Relaxed point defects in Mg8NbSb3N12 (P2)

Each is one defect in a periodic cell, named by the atoms that it adds and removes. Nearby atoms may have rearranged, and its site needn't be the most stable one. Unless it was free, the lattice is the bulk crystal's, which may come from another functional.

N in place of one Nb atom (Mg32N49Nb3Sb12, charge -2), loosely relaxed in r2SCAN:
96
Lattice="10.7709 0 -0.003 -3.6116 0 10.1897 3.5797 -9.314 5.0933" pbc="T T T"
N 8.952 -0.153 1.191
N 0.876 -1.62 1.333
N 6.213 -1.641 1.341
N 3.698 -0.021 1.319
Sb 7.214 -3.09 2.544
Sb 9.875 -1.382 2.536
Mg 7.195 -0.012 2.453
Mg 4.501 -4.66 2.556
Mg 9.886 -4.632 2.554
Sb 1.779 -3.083 2.55
Sb 4.515 -1.558 2.58
N 5.436 -6.269 3.711
N 10.809 -3.074 3.731
N 8.114 -1.599 3.75
N 10.842 -6.29 3.818
N 2.63 -4.68 3.795
N 8.025 -4.665 3.763
N 5.451 -3.064 3.758
N 2.771 -1.641 3.756
N 5.341 -0.011 3.789
N 0.021 -0.154 3.888
Mg 6.27 -7.791 5.045
Mg 11.606 -4.577 5.023
Mg -1.714 0.001 5.025
Mg 3.565 -0.016 5.045
Mg 11.674 -7.899 5.133
Mg 3.658 -6.261 5.122
Mg 9.003 -6.205 5.051
Mg 6.292 -4.688 5.1
Mg 3.605 -3.167 5.099
Mg 8.972 -3.111 5.069
Mg 0.903 -1.547 5.087
Mg 6.302 -1.505 5.072
Mg 3.566 -9.176 5.21
N 4.644 -7.688 6.308
N 9.827 -7.698 6.426
N 7.212 -6.264 6.411
N 4.533 -4.665 6.412
N 9.94 -4.64 6.41
N 7.142 -3.046 6.419
N 4.438 -1.626 6.439
N 1.882 -0.024 6.43
N 1.739 -3.086 6.455
N -0.955 -1.63 6.465
N 1.739 -6.456 6.711
Nb 7.936 -7.722 7.526
Mg 5.257 -9.26 7.647
N 2.07 -7.397 7.64
Mg 8.023 -4.648 7.648
Sb 5.384 -3.137 7.625
Sb 8.067 -1.554 7.646
Sb 5.169 -6.302 7.67
Sb 10.604 -6.159 7.651
Mg 2.705 -4.671 7.737
Sb -0.009 -3.086 7.666
Sb 2.702 -1.56 7.653
Mg 5.369 -0.01 7.676
N 11.873 -7.599 8.589
N 6.222 -4.674 8.818
N 9.007 -3.053 8.848
N 3.62 -3.022 8.841
N 0.93 -1.608 8.845
N 6.317 -1.638 8.794
N -1.909 -0.008 8.845
N 6.311 -7.707 8.86
N 8.986 -6.273 8.891
N 0.797 -4.64 8.882
N 3.482 -0.015 8.862
N 3.679 -6.087 9.002
Mg 4.358 -7.814 10.059
Mg 1.897 -6.142 10.118
Mg 9.688 -7.822 10.23
Mg 7.14 -6.168 10.151
Mg -0.917 -4.674 10.222
Mg 4.515 -4.639 10.209
Mg 1.766 -3.132 10.212
Mg 7.149 -3.105 10.206
Mg 4.483 -1.557 10.172
Mg -0.946 -1.506 10.214
N 10.849 -9.297 11.458
N 2.642 -7.687 11.496
N 8.01 -7.692 11.54
N -0.067 -6.298 11.495
N 8.132 -4.679 11.534
N 2.749 -4.649 11.536
N 5.339 -3.079 11.541
N 5.35 -6.279 11.558
N -0.065 -3.055 11.556
Mg 3.565 -9.309 12.727
Nb 6.248 -7.755 12.664
Nb 0.885 -7.743 12.658
Sb 3.57 -6.203 12.733
Sb 8.945 -6.211 12.785
N 4.478 -7.697 13.928
N 9.879 -7.682 13.945
Mg 5.37 -9.309 15.269

N in place of one Nb atom (Mg32N49Nb3Sb12, charge -4), loosely relaxed in r2SCAN:
96
Lattice="10.7709 0 -0.003 -3.6116 0 10.1897 3.5797 -9.314 5.0933" pbc="T T T"
N 8.951 -0.125 1.202
N 0.868 -1.629 1.346
N 3.698 -0.058 1.317
N 6.218 -1.657 1.351
Sb 7.203 -3.093 2.548
Sb 9.868 -1.365 2.544
Mg 4.496 -4.666 2.557
Mg 9.873 -4.622 2.556
Sb 1.778 -3.09 2.566
Sb 4.506 -1.564 2.587
N 5.456 -6.266 3.72
N 10.798 -3.062 3.741
N 10.795 -6.294 3.788
N 2.617 -4.663 3.794
N 8.023 -4.669 3.765
N 5.441 -3.077 3.769
N 2.751 -1.653 3.767
N 8.106 -1.621 3.763
N 5.277 -0.053 3.807
N 0.014 -0.134 3.885
Mg 6.329 -7.82 5.02
Mg 11.559 -4.564 5.036
Mg 3.553 -0.01 5.044
Mg 11.634 -7.951 5.109
Mg 3.805 -6.291 5.067
Mg 9.029 -6.178 5.102
Mg 6.308 -4.684 5.107
Mg 3.585 -3.178 5.113
Mg 8.968 -3.099 5.104
Mg 0.873 -1.538 5.107
Mg 6.275 -1.513 5.086
Mg 3.577 -9.148 5.237
N 4.767 -7.763 6.292
N 9.795 -7.757 6.424
N 7.212 -6.271 6.413
N 1.432 -6.027 6.363
N 4.558 -4.664 6.415
N 9.858 -4.595 6.423
N 7.126 -3.039 6.428
N 1.875 -0.024 6.428
N 7.246 -0.013 6.432
N 1.751 -3.065 6.468
N -0.949 -1.622 6.485
N 4.428 -1.631 6.452
N 2.445 -6.655 6.637
Nb 7.99 -7.731 7.507
Mg 5.291 -9.278 7.647
Sb 5.393 -3.137 7.638
Mg -0.023 -0.014 7.631
Mg 10.83 -9.26 7.655
Sb 5.196 -6.335 7.656
Mg 8.052 -4.662 7.65
Sb -0.028 -3.141 7.656
Sb 2.686 -1.567 7.665
Sb 8.08 -1.561 7.671
Mg 5.364 -0.02 7.686
Sb 10.667 -6.319 7.827
Mg 2.739 -4.629 7.762
N 6.226 -4.664 8.836
N 0.923 -1.624 8.849
N 6.314 -1.648 8.815
N 6.287 -7.719 8.865
N 8.913 -6.25 8.898
N 0.826 -4.64 8.912
N 9.003 -3.055 8.885
N 3.629 -3.024 8.86
N -1.898 -0.013 8.861
N 3.478 -0.031 8.87
N 11.481 -7.731 9.01
N 3.679 -6.095 8.969
Mg 1.788 -9.211 10.032
Mg 4.366 -7.817 10.037
Mg 1.876 -6.281 10.002
Mg 7.146 -6.18 10.136
Mg 9.769 -7.833 10.184
Mg 4.506 -4.652 10.206
Mg 9.844 -4.68 10.236
Mg 1.753 -3.158 10.223
Mg 7.144 -3.116 10.213
Mg 4.484 -1.556 10.197
Mg -0.946 -1.512 10.219
Mg 1.791 -0.033 10.196
N 2.64 -7.686 11.509
N 5.341 -6.275 11.546
N 2.748 -4.658 11.537
N 8.016 -7.698 11.551
N -0.107 -6.283 11.592
N 8.116 -4.678 11.55
N -0.073 -3.065 11.557
N 5.335 -3.073 11.55
Nb 0.865 -7.763 12.62
Nb 6.239 -7.75 12.645
Sb 3.559 -6.199 12.735
Sb 8.936 -6.215 12.816
N 4.488 -7.696 13.922
N 9.866 -7.697 13.977

N in place of one Nb atom (Mg32N49Nb3Sb12, charge +1, atomic moments summing to 0.7 μB), loosely relaxed in r2SCAN:
96
Lattice="10.7709 0 -0.003 -3.6116 0 10.1897 3.5797 -9.314 5.0933" pbc="T T T"
N 8.973 -0.13 1.188
N 0.879 -1.608 1.321
N 6.209 -1.633 1.339
N 3.718 -0.011 1.313
Mg 7.252 -0.007 2.426
Mg 9.871 -4.622 2.536
Sb 1.776 -3.074 2.534
Sb 7.208 -3.082 2.538
Sb 4.498 -1.595 2.548
Sb 9.867 -1.391 2.503
Mg 4.479 -4.668 2.566
N 5.435 -6.283 3.736
N 8.021 -4.659 3.744
N 5.447 -3.061 3.74
N 10.799 -3.027 3.722
N 2.776 -1.628 3.74
N 8.11 -1.57 3.736
N 10.825 -6.289 3.805
N 2.607 -4.673 3.788
N 0.026 -0.126 3.851
Mg 6.339 -7.824 5.032
Mg 11.585 -4.534 4.986
Mg 3.638 -6.236 5.109
Mg 8.981 -6.195 5.077
Mg 6.294 -4.672 5.065
Mg 3.602 -3.155 5.07
Mg 8.96 -3.097 5.054
Mg 0.918 -1.541 5.096
Mg 6.306 -1.501 5.064
Mg 3.555 -0.034 5.095
Mg 3.552 -9.238 5.167
Mg 11.714 -7.898 5.157
N 4.61 -7.723 6.318
N 9.869 -7.682 6.441
N 7.161 -6.286 6.42
N 4.536 -4.668 6.404
N 9.964 -4.67 6.398
N 1.725 -3.072 6.43
N 7.132 -3.069 6.42
N 4.425 -1.628 6.432
N 1.869 -0.022 6.427
N -0.965 -1.632 6.452
N 1.962 -6.403 6.794
Sb 5.356 -6.272 7.53
Mg 5.301 -9.302 7.646
Nb 8.011 -7.831 7.636
Sb 10.632 -6.191 7.637
Mg 8.027 -4.676 7.637
Mg 2.694 -4.548 7.617
Sb -0.02 -3.094 7.648
Sb 5.367 -3.117 7.608
Sb 2.676 -1.558 7.635
Sb 8.054 -1.573 7.628
Mg -0.006 -0.008 7.632
Mg 5.358 -0.012 7.67
N 2.281 -6.892 8.011
N 1.286 -7.511 8.705
N 3.362 -6.454 8.694
N 6.275 -7.69 8.83
N 0.794 -4.68 8.84
N 6.1 -4.74 8.822
N 3.614 -3.075 8.834
N 8.986 -3.076 8.827
N 6.313 -1.658 8.796
N 0.921 -1.631 8.841
N 3.477 -0.025 8.847
N 8.897 -9.297 8.877
N 9.009 -6.298 8.882
N -1.908 -0.018 8.854
Mg 1.868 -9.298 10.148
Mg 4.412 -7.879 10.141
Mg 7.107 -6.18 10.189
Mg 9.826 -4.678 10.202
Mg 1.763 -3.134 10.198
Mg 7.158 -3.094 10.213
Mg -0.942 -1.526 10.193
Mg 4.487 -1.549 10.162
Mg 1.801 -0.017 10.174
Mg 9.683 -7.808 10.292
Mg 1.714 -6.117 10.319
Mg 4.517 -4.574 10.263
N 10.835 -9.299 11.466
N 2.631 -7.691 11.53
N 7.996 -7.689 11.543
N -0.078 -6.294 11.518
N 5.299 -6.298 11.489
N 2.745 -4.668 11.501
N 8.113 -4.669 11.531
N -0.073 -3.069 11.531
N 5.33 -3.068 11.533
Nb 0.881 -7.791 12.722
Nb 6.261 -7.742 12.736
Sb 3.576 -6.215 12.724
Sb 8.947 -6.211 12.77
N 4.5 -7.699 13.938
N 9.872 -7.677 13.963

N in place of one Nb atom (Mg32N49Nb3Sb12, charge -1, atomic moments summing to 0.7 μB), loosely relaxed in r2SCAN:
96
Lattice="10.7709 0 -0.003 -3.6116 0 10.1897 3.5797 -9.314 5.0933" pbc="T T T"
N 8.992 -0.118 1.233
N 0.881 -1.612 1.339
N 6.227 -1.631 1.344
N 3.706 -0.017 1.317
Sb 7.214 -3.085 2.546
Mg 7.185 -0.01 2.477
Mg 4.499 -4.66 2.553
Mg 9.888 -4.63 2.552
Sb 1.789 -3.076 2.55
Sb 4.51 -1.556 2.579
Sb 9.908 -1.414 2.577
N 5.44 -6.268 3.703
N 5.452 -3.063 3.749
N 10.812 -3.075 3.737
N 10.831 -6.286 3.812
N 2.622 -4.68 3.788
N 8.026 -4.66 3.755
N 2.772 -1.638 3.758
N 8.122 -1.595 3.753
N 5.341 -0.011 3.789
N 0.026 -0.151 3.897
Mg 6.278 -7.793 5.034
Mg 11.597 -4.572 5.019
Mg -1.706 -0.005 5.042
Mg 11.662 -7.884 5.111
Mg 3.662 -6.265 5.109
Mg 8.999 -6.201 5.053
Mg 6.289 -4.685 5.089
Mg 3.602 -3.17 5.095
Mg 8.963 -3.112 5.082
Mg 0.912 -1.549 5.099
Mg 6.303 -1.505 5.075
Mg 3.569 -0.021 5.05
Mg 3.599 -9.18 5.198
N 4.645 -7.691 6.3
N 9.835 -7.695 6.43
N 7.2 -6.262 6.419
N 4.528 -4.67 6.407
N 9.932 -4.636 6.41
N 7.132 -3.048 6.428
N 4.434 -1.628 6.44
N 1.889 -0.023 6.436
N 1.734 -3.09 6.458
N -0.957 -1.628 6.468
N 1.725 -6.464 6.709
Nb 7.945 -7.738 7.537
Mg 5.257 -9.258 7.646
N 2.027 -7.379 7.632
Sb 5.217 -6.301 7.629
Sb 5.374 -3.131 7.624
Sb 10.578 -6.15 7.651
Mg 2.7 -4.669 7.713
Mg 8.015 -4.647 7.654
Sb -0.015 -3.084 7.666
Sb 2.705 -1.568 7.654
Sb 8.065 -1.555 7.651
Mg 5.368 -0.01 7.675
N 11.868 -7.585 8.581
N 6.191 -4.682 8.826
N 3.617 -3.047 8.846
N 0.936 -1.613 8.844
N 6.312 -1.636 8.809
N -1.9 -0.009 8.842
N 6.314 -7.708 8.853
N 8.979 -6.274 8.898
N 0.796 -4.654 8.87
N 9 -3.056 8.852
N 3.492 -0.022 8.871
N 3.668 -6.145 8.955
Mg 4.381 -7.831 10.067
Mg 1.875 -6.14 10.136
Mg 9.681 -7.823 10.237
Mg 7.142 -6.168 10.156
Mg 9.85 -4.677 10.218
Mg 4.512 -4.634 10.215
Mg 1.764 -3.13 10.213
Mg 7.157 -3.097 10.212
Mg 4.479 -1.554 10.164
Mg -0.941 -1.506 10.212
N 10.846 -9.3 11.463
N 2.644 -7.684 11.494
N 8.008 -7.691 11.541
N -0.069 -6.3 11.498
N 5.347 -6.277 11.54
N 2.756 -4.651 11.521
N 8.134 -4.671 11.539
N 5.341 -3.038 11.541
N -0.059 -3.054 11.551
Nb 0.879 -7.745 12.648
Mg 3.566 -9.311 12.729
Nb 6.246 -7.756 12.663
Sb 3.574 -6.202 12.728
Sb 8.938 -6.216 12.786
N 4.486 -7.693 13.924
N 9.879 -7.685 13.949
Mg 5.37 -9.31 15.266

N in place of one Nb atom (Mg32N49Nb3Sb12, charge -3, atomic moments summing to 0.7 μB), loosely relaxed in r2SCAN:
96
Lattice="10.7709 0 -0.003 -3.6116 0 10.1897 3.5797 -9.314 5.0933" pbc="T T T"
N 8.955 -0.119 1.195
N 0.868 -1.62 1.346
N 6.212 -1.639 1.347
N 3.703 -0.025 1.307
Sb 7.199 -3.079 2.542
Sb 9.866 -1.368 2.541
Mg 4.497 -4.658 2.55
Mg 9.877 -4.616 2.565
Sb 1.771 -3.089 2.57
Sb 4.502 -1.555 2.58
N 5.453 -6.261 3.709
N 10.815 -6.296 3.803
N 2.626 -4.666 3.796
N 8.027 -4.658 3.764
N 5.44 -3.066 3.764
N 10.806 -3.078 3.762
N 2.749 -1.648 3.762
N 8.102 -1.603 3.755
N 5.267 -0.035 3.796
N 0.004 -0.125 3.879
Mg 6.319 -7.802 5.014
Mg 3.761 -6.254 5.045
Mg 3.55 -0.017 5.049
Mg 11.634 -7.944 5.094
Mg 9.024 -6.192 5.088
Mg 6.304 -4.681 5.097
Mg 11.621 -4.62 5.071
Mg 3.591 -3.169 5.107
Mg 8.975 -3.094 5.076
Mg 0.863 -1.541 5.102
Mg 6.281 -1.504 5.079
Mg 3.578 -9.162 5.206
N 4.721 -7.712 6.271
N 9.831 -7.703 6.43
N 7.197 -6.264 6.416
N 1.725 -6.204 6.434
N 4.536 -4.67 6.409
N 7.137 -3.052 6.422
N 4.429 -1.63 6.448
N 1.872 -0.025 6.427
N 7.251 -0.008 6.42
N 9.943 -4.677 6.461
N 1.747 -3.082 6.469
N -0.949 -1.653 6.475
N 2.413 -7.02 7.025
Nb 7.951 -7.733 7.541
Mg 5.262 -9.265 7.64
Mg 10.816 -9.241 7.64
Sb 5.209 -6.303 7.647
Sb 5.39 -3.127 7.632
Mg -0.025 -0.011 7.625
Mg 8.038 -4.664 7.658
Sb -0.018 -3.124 7.668
Sb 2.684 -1.563 7.66
Sb 8.08 -1.564 7.661
Mg 5.366 -0.013 7.676
Sb 10.628 -6.278 7.791
Mg 2.731 -4.619 7.757
N 6.203 -4.666 8.826
N 0.926 -1.625 8.85
N 6.317 -1.645 8.808
N 6.286 -7.715 8.854
N 8.897 -6.239 8.894
N 3.662 -6.099 8.949
N 0.814 -4.661 8.884
N 9.001 -3.062 8.873
N 3.625 -3.021 8.854
N -1.896 -0.012 8.851
N 3.477 -0.027 8.862
N 11.453 -7.686 8.981
Mg 1.772 -9.185 10.01
Mg 4.354 -7.81 10.034
Mg 1.851 -6.261 10.013
Mg 7.141 -6.169 10.146
Mg 9.759 -7.812 10.176
Mg 9.833 -4.677 10.234
Mg 4.495 -4.646 10.203
Mg 1.755 -3.149 10.224
Mg 7.14 -3.107 10.216
Mg -0.948 -1.506 10.213
Mg 4.479 -1.549 10.189
Mg 1.795 -0.016 10.19
N 2.637 -7.682 11.498
N 8.012 -7.693 11.544
N 5.342 -6.271 11.54
N 8.111 -4.67 11.55
N 2.747 -4.648 11.529
N -0.105 -6.277 11.583
N -0.077 -3.055 11.553
N 5.334 -3.059 11.55
Nb 0.868 -7.754 12.615
Nb 6.236 -7.753 12.64
Sb 3.562 -6.192 12.727
Sb 8.938 -6.211 12.806
N 4.488 -7.69 13.919
N 9.87 -7.688 13.978

Mg in place of one N atom (Mg33N47Nb4Sb12, charge +1), loosely relaxed in r2SCAN:
96
Lattice="10.7709 0 -0.003 -3.6116 0 10.1897 3.5797 -9.314 5.0933" pbc="T T T"
N 0.874 -1.623 1.338
N 6.25 -1.609 1.411
N 9.032 -0.044 1.35
Sb 1.83 -3.114 2.53
Sb 9.907 -1.55 2.536
Sb 7.189 -3.096 2.559
Sb 4.48 -1.524 2.565
N 5.37 -6.346 3.71
N 10.911 -3.048 3.688
N 2.746 -1.611 3.741
N 10.804 -6.255 3.768
N 2.645 -4.662 3.76
N -0.084 -0.014 3.772
N 7.931 -4.591 3.924
N 5.512 -2.979 3.931
N 8.149 -1.693 3.891
Mg 8.959 -9.296 5.086
Mg 6.227 -7.887 5.052
Mg 11.633 -7.815 5.098
Mg 3.485 -6.271 5.098
Mg 8.952 -6.135 5.088
Mg 5.963 -5.089 5.076
Mg 0.983 -4.738 5.108
Mg 3.573 -3.147 5.132
Mg 9.565 -3.072 5.065
Mg 1.006 -1.453 5.111
Mg -1.793 -0.015 5.1
Mg 5.911 -1.058 5.151
Mg 7.206 -3.062 5.278
N 7.246 -9.311 6.396
N 4.418 -7.733 6.435
N 9.803 -7.671 6.42
N 1.71 -6.307 6.432
N 7.083 -6.247 6.434
N 4.398 -4.809 6.41
N 9.924 -4.621 6.427
N -0.725 -1.571 6.414
N 4.367 -1.522 6.431
N 1.78 -3.058 6.452
Mg 5.363 -9.307 7.629
Mg 10.752 -9.282 7.644
Nb 8.039 -7.705 7.56
Sb 10.76 -6.211 7.64
Mg 2.679 -4.668 7.648
Sb 5.396 -3.132 7.599
Sb 8.108 -1.626 7.634
Nb 2.68 -7.749 7.662
Sb 5.319 -6.227 7.687
Sb 0.042 -3.081 7.676
Sb 2.692 -1.545 7.655
Mg 8.097 -4.713 7.774
N 8.801 -9.226 8.821
N 6.262 -7.682 8.85
N 11.665 -7.695 8.84
N 9.002 -6.267 8.83
N 3.648 -3.054 8.826
N -1.906 -0.054 8.816
N 3.575 -6.296 8.89
N 0.838 -4.667 8.858
N 6.203 -4.716 8.914
N 9.065 -3.1 8.896
N 0.966 -1.615 8.883
N 6.284 -1.613 8.885
Mg 7.066 -9.183 10.168
Mg 4.437 -7.782 10.223
Mg 9.842 -7.66 10.162
Mg 1.763 -6.181 10.191
Mg 7.144 -6.17 10.195
Mg -0.895 -4.669 10.199
Mg 4.471 -4.673 10.208
Mg 1.792 -3.134 10.212
Mg 7.161 -3.135 10.184
Mg -0.909 -1.534 10.192
Mg 4.495 -1.533 10.176
Mg 7.144 -0.028 10.165
N 10.736 -9.197 11.431
N 5.458 -9.266 11.526
N 2.617 -7.695 11.519
N 7.993 -7.653 11.525
N -0.069 -6.224 11.509
N 8.138 -4.653 11.517
N 5.278 -6.238 11.586
N 2.735 -4.64 11.577
N 5.319 -3.055 11.588
N -0.004 -3.034 11.579
Nb 0.821 -7.828 12.637
Mg 3.586 -9.311 12.726
Sb 8.959 -6.204 12.728
Mg 0.854 -4.704 12.733
Mg 6.286 -4.665 12.728
Mg 8.919 -9.302 12.809
Nb 6.257 -7.725 12.758
Sb 3.524 -6.244 12.761
N 9.847 -7.705 13.935
N 7.051 -9.305 13.989
N 4.465 -7.684 13.963

Mg in place of one N atom (Mg33N47Nb4Sb12, charge +3), loosely relaxed in r2SCAN:
96
Lattice="10.7709 0 -0.003 -3.6116 0 10.1897 3.5797 -9.314 5.0933" pbc="T T T"
N 0.84 -1.626 1.344
N 6.209 -1.592 1.342
N 9.034 -0.022 1.317
Sb 1.775 -3.101 2.541
Sb 7.169 -3.071 2.533
Sb 4.443 -1.575 2.475
Sb 9.863 -1.547 2.557
Mg 1.743 -0.021 2.599
N 10.932 -6.265 3.697
N 10.808 -3.054 3.748
N 5.38 -2.955 3.695
N 2.736 -1.597 3.727
N 8.096 -1.619 3.748
N 2.664 -4.638 3.752
N -0.101 -0.009 3.789
N 5.514 -6.336 3.919
N 7.945 -4.705 3.891
Mg 9.54 -6.177 4.998
Mg 6.015 -4.224 5.029
Mg 8.951 -9.215 5.094
Mg 5.918 -8.235 5.116
Mg 11.754 -7.841 5.055
Mg 3.609 -6.183 5.088
Mg 0.987 -4.616 5.109
Mg 8.962 -3.158 5.087
Mg 3.486 -3.078 5.109
Mg 0.833 -1.509 5.106
Mg 6.285 -1.45 5.089
Mg 3.556 -0.063 5.129
Mg 7.221 -6.277 5.214
N 7.217 -9.258 6.412
N 4.405 -7.75 6.439
N 9.79 -7.65 6.446
N 1.745 -6.282 6.433
N 9.925 -4.679 6.422
N 4.507 -4.616 6.421
N 7.086 -3.065 6.435
N 1.732 -3.027 6.439
N -0.978 -1.635 6.432
N 4.413 -1.607 6.449
Mg 10.789 -9.299 7.606
Nb 2.683 -7.711 7.623
Sb 5.426 -6.207 7.609
Mg 2.682 -4.659 7.649
Sb -0.015 -3.102 7.631
Sb 8.06 -1.597 7.63
Mg 5.366 -0.01 7.648
Sb 10.754 -6.22 7.653
Mg 8.087 -4.596 7.725
Sb 5.334 -3.094 7.677
Sb 2.669 -1.554 7.68
Mg -0.026 -0.004 7.656
Nb 8.074 -7.867 7.853
N 3.657 -6.279 8.825
N 8.941 -6.269 8.824
N 9.001 -3.067 8.833
N 0.909 -1.609 8.836
N 6.302 -1.629 8.829
N -1.944 -0.099 8.826
N 8.894 -9.297 8.892
N 6.317 -7.719 8.888
N 11.671 -7.681 8.864
N 0.804 -4.664 8.852
N 6.202 -4.643 8.873
N 3.595 -3.049 8.868
Mg 1.781 -9.312 10.167
Mg 4.451 -7.796 10.175
Mg 9.892 -7.773 10.212
Mg 1.779 -6.173 10.185
Mg 7.155 -6.137 10.198
Mg 4.468 -4.682 10.191
Mg -0.914 -4.648 10.186
Mg 1.775 -3.127 10.174
Mg 7.148 -3.139 10.201
Mg -0.931 -1.613 10.156
Mg 4.425 -1.517 10.204
Mg 7.058 -0.085 10.16
N 5.425 -9.299 11.531
N 10.836 -9.31 11.506
N 8.031 -7.691 11.527
N -0.027 -6.277 11.542
N 5.331 -6.273 11.55
N 8.148 -4.667 11.511
N -0.081 -3.047 11.509
N 2.641 -7.687 11.553
N 2.734 -4.664 11.562
N 5.304 -3.064 11.565
Nb 6.318 -7.773 12.635
Nb 0.852 -7.787 12.686
Sb 3.573 -6.223 12.724
Sb 8.994 -6.188 12.744
Mg 6.29 -4.655 12.723
Mg 0.867 -4.642 12.723
N 9.911 -7.694 13.931
N 7.067 -9.309 13.963
N 4.529 -7.585 14.052

Mg in place of one N atom (Mg33N47Nb4Sb12, charge +5), loosely relaxed in r2SCAN:
96
Lattice="10.7709 0 -0.003 -3.6116 0 10.1897 3.5797 -9.314 5.0933" pbc="T T T"
N 0.833 -1.6 1.348
N 6.208 -1.579 1.349
N 9.025 -0.002 1.317
Sb 1.782 -3.1 2.533
Sb 7.171 -3.07 2.544
Sb 4.446 -1.59 2.475
Mg 7.195 -0.018 2.52
Sb 9.875 -1.566 2.575
Mg 1.734 0 2.606
N 10.959 -6.264 3.676
N 2.685 -4.634 3.747
N 10.824 -3.054 3.749
N 5.388 -2.956 3.711
N 2.748 -1.574 3.711
N 8.103 -1.624 3.749
N -0.111 0 3.787
N 7.968 -4.74 3.916
N 5.559 -6.371 3.963
Mg 11.76 -7.824 5.006
Mg 9.581 -6.099 4.965
Mg 6.055 -4.265 5.009
Mg 8.954 -9.227 5.065
Mg 5.808 -8.252 5.144
Mg 7.286 -6.402 5.113
Mg 3.606 -6.188 5.097
Mg 1.021 -4.595 5.104
Mg 8.977 -3.155 5.092
Mg 3.499 -3.067 5.086
Mg 0.845 -1.506 5.109
Mg 6.294 -1.474 5.107
Mg -1.794 -0.016 5.097
Mg 3.574 -0.074 5.153
N 7.214 -9.18 6.388
N 9.712 -7.596 6.428
N 1.734 -6.28 6.435
N 4.583 -4.687 6.444
N 9.93 -4.659 6.425
N 7.095 -3.09 6.439
N 1.754 -3.033 6.444
N -0.971 -1.631 6.434
N 4.424 -1.631 6.44
N 7.257 -0.001 6.412
N 4.424 -7.672 6.505
Nb 2.563 -7.772 7.622
Sb -0.008 -3.085 7.633
Sb 8.063 -1.604 7.627
Mg 5.364 -0.009 7.635
Sb 10.732 -6.188 7.651
Mg 2.636 -4.652 7.679
Sb 5.35 -3.094 7.669
Sb 2.679 -1.557 7.675
Mg -0.023 -0.008 7.655
Nb 8.122 -7.912 7.849
Sb 5.179 -6.202 7.795
Mg 8.117 -4.555 7.757
N 11.643 -7.696 8.849
N 6.313 -7.641 8.801
N 8.929 -6.254 8.798
N 6.205 -4.686 8.825
N 9.008 -3.05 8.842
N 0.92 -1.602 8.833
N 6.303 -1.649 8.829
N -1.948 -0.111 8.825
N 8.9 -9.3 8.913
N 3.539 -6.26 8.928
N 0.791 -4.657 8.856
N 3.607 -3.061 8.859
Mg -0.926 -1.601 10.144
Mg 7.022 -0.131 10.129
Mg 4.396 -7.813 10.216
Mg 9.889 -7.764 10.229
Mg 1.763 -6.17 10.196
Mg 7.171 -6.145 10.2
Mg -0.911 -4.628 10.188
Mg 4.449 -4.646 10.231
Mg 1.774 -3.124 10.174
Mg 7.168 -3.131 10.212
Mg 4.421 -1.523 10.19
N 5.439 -9.302 11.505
N 8.051 -7.692 11.504
N -0.006 -6.271 11.548
N 5.336 -6.262 11.518
N 8.158 -4.652 11.499
N -0.077 -3.024 11.501
N 2.637 -7.696 11.561
N 2.728 -4.648 11.583
N 5.305 -3.06 11.566
Nb 6.305 -7.777 12.635
Nb 0.85 -7.808 12.689
Sb 3.588 -6.225 12.69
Sb 9.005 -6.19 12.723
Mg 6.309 -4.662 12.704
Mg 0.868 -4.636 12.722
N 9.933 -7.702 13.937
N 7.084 -9.312 13.952
N 4.606 -7.601 13.977

Mg in place of one N atom (Mg33N47Nb4Sb12, charge -1), loosely relaxed in r2SCAN:
96
Lattice="10.7709 0 -0.003 -3.6116 0 10.1897 3.5797 -9.314 5.0933" pbc="T T T"
N 0.828 -1.649 1.347
N 6.225 -1.63 1.316
N 3.591 -0.08 1.281
N 8.994 -0.075 1.323
Mg 4.47 -4.633 2.541
Sb 1.787 -3.103 2.547
Sb 7.16 -3.065 2.528
Sb 4.461 -1.48 2.54
Sb 9.851 -1.544 2.556
Mg 1.755 -0.036 2.635
N 10.887 -6.267 3.736
N 5.377 -2.973 3.7
N 2.648 -4.669 3.764
N 7.926 -4.682 3.84
N 10.795 -3.066 3.751
N 2.688 -1.64 3.763
N 8.101 -1.634 3.764
N -0.099 -0.025 3.796
N 5.502 -6.329 3.875
Mg 8.956 -9.242 5.146
Mg 11.724 -7.855 5.127
Mg 7.176 -6.291 5.144
Mg 3.626 -6.184 5.098
Mg 9.506 -6.188 5.143
Mg 0.99 -4.628 5.129
Mg 6.069 -4.191 5.058
Mg 8.979 -3.155 5.096
Mg 3.509 -3.074 5.113
Mg 0.866 -1.508 5.097
Mg 6.27 -1.399 5.067
Mg 5.916 -8.262 5.19
N 4.287 -7.863 6.371
N 9.944 -7.716 6.42
N 4.533 -4.588 6.401
N 10.011 -4.63 6.425
N 1.759 -3.031 6.443
N 7.107 -3.025 6.44
N -0.957 -1.626 6.438
N 1.862 -0.007 6.447
N 1.771 -6.271 6.452
N 4.432 -1.586 6.454
Nb 7.846 -7.611 7.512
Mg 10.724 -9.268 7.632
Nb 2.755 -7.704 7.584
Mg 2.709 -4.661 7.646
Sb 0.008 -3.113 7.64
Sb 8.071 -1.583 7.632
Mg -0.026 -0.004 7.643
Sb 10.741 -6.268 7.705
Sb 5.52 -6.211 7.671
Mg 8.116 -4.666 7.684
Sb 5.356 -3.083 7.68
Sb 2.677 -1.548 7.653
N 8.867 -9.309 8.831
N 3.699 -6.262 8.808
N 9.008 -3.055 8.824
N 0.925 -1.612 8.835
N 6.304 -1.607 8.833
N -1.929 -0.091 8.831
N 11.675 -7.698 8.894
N 9.017 -6.184 8.88
N 0.846 -4.657 8.865
N 6.196 -4.577 8.924
N 3.607 -3.036 8.855
N 3.493 -0.002 8.877
N 6.27 -7.79 8.996
Mg 1.77 -9.276 10.147
Mg 9.788 -7.776 10.094
Mg 7.178 -9.269 10.163
Mg 4.501 -7.804 10.175
Mg 1.761 -6.191 10.169
Mg 7.185 -6.199 10.192
Mg 4.485 -4.673 10.191
Mg 9.85 -4.678 10.178
Mg 7.15 -3.152 10.202
Mg 1.76 -3.132 10.192
Mg -0.916 -1.622 10.184
Mg 4.412 -1.518 10.224
Mg 7.036 -0.093 10.171
N 10.843 -9.302 11.509
N 2.646 -7.689 11.532
N 8.047 -7.671 11.539
N 5.325 -6.25 11.539
N 2.718 -4.662 11.527
N 8.131 -4.667 11.534
N -0.076 -3.071 11.536
N -0.027 -6.267 11.556
N 5.302 -3.072 11.568
Mg 8.938 -9.302 12.726
Nb 0.819 -7.762 12.678
Sb 3.565 -6.21 12.663
Sb 8.962 -6.212 12.737
Mg 6.268 -4.66 12.733
Nb 6.258 -7.776 12.753
N 9.896 -7.702 13.938
N 4.538 -7.624 13.947
